Relaxed structures from a DFT study of perovskite SrHfO3; (001) film at 0% biaxial strain

They can include metastable forms, forms that only their symmetry keeps from distorting, and reference structures, such as a clean host or a free molecule. Many lattices were held, and may come from another functional. Learned potentials proposed many of the starting structures, and made any amorphous part.

A crystal, started in the perovskite structure (SrHfO3), relaxed in PBEsol while clamped as a (001) film:
{"group": "P2_1/m", "cell": {"a": 5.738, "b": 8.143, "c": 5.781, "beta": 90.03}, "sites": [["Hf", "2b", 0.5, 0, 0], ["Hf", "2c", 0, 0, 0.5], ["O", "2e", 0.0728, 0.25, 0.5176], ["O", "2e", 0.4272, 0.25, 0.0173], ["O", "4f", 0.2153, 0.5386, 0.7845], ["O", "4f", 0.2847, 0.5384, 0.2845], ["Sr", "2e", 0.0067, 0.75, 0.0297], ["Sr", "2e", 0.4933, 0.75, 0.5298]]}

A crystal, started in the perovskite structure (SrHfO3), relaxed in r2SCAN+rVV10 while clamped as a (001) film:
{"group": "P2_1/m", "cell": {"a": 5.751, "b": 8.151, "c": 5.778, "beta": 90.02}, "sites": [["Hf", "2b", 0.5, 0, 0], ["Hf", "2c", 0, 0, 0.5], ["O", "2e", 0.0695, 0.25, 0.5152], ["O", "2e", 0.4305, 0.25, 0.0149], ["O", "4f", 0.2166, 0.5366, 0.7833], ["O", "4f", 0.2834, 0.5365, 0.2833], ["Sr", "2e", 0.0056, 0.75, 0.0266], ["Sr", "2e", 0.4944, 0.75, 0.5266]]}

A crystal, started in the perovskite structure (SrHfO3), relaxed in LDA while clamped as a (001) film:
{"group": "P2_1/m", "cell": {"a": 5.687, "b": 8.073, "c": 5.734, "beta": 90.03}, "sites": [["Hf", "2b", 0.5, 0, 0], ["Hf", "2c", 0, 0, 0.5], ["O", "2e", 0.0753, 0.25, 0.519], ["O", "2e", 0.4247, 0.25, 0.0186], ["O", "4f", 0.2137, 0.5401, 0.786], ["O", "4f", 0.2863, 0.5398, 0.286], ["Sr", "2e", 0.0073, 0.75, 0.0322], ["Sr", "2e", 0.4928, 0.75, 0.5322]]}
